Relaxed surfaces of La2SnO (P4/nmm)

Miller indices refer to the conventional cell with roughly a = 4.8 Å, c = 9.4 Å. A slab's termination, or an adsorbate's site, needn't be the most stable one. Unless it was free, the lattice is the bulk crystal's, which may come from another functional.

A (001) slab (8 La, 4 O and 4 Sn atoms), relaxed in r2SCAN:
16
Lattice="4.7733 0 0 0 4.7733 0 0 0 31.3223" pbc="T T F"
La 1.193 1.193 7.903
Sn 3.58 3.58 8.233
O 1.193 1.193 10.186
La 3.58 1.193 11.001
La 1.193 3.58 11.001
O 3.58 3.58 11.768
Sn 1.193 1.193 13.708
La 3.58 3.58 14.154
La 1.193 1.193 17.168
Sn 3.58 3.58 17.614
O 1.193 1.193 19.554
La 3.58 1.193 20.322
La 1.193 3.58 20.322
O 3.58 3.58 21.137
Sn 1.193 1.193 23.09
La 3.58 3.58 23.419
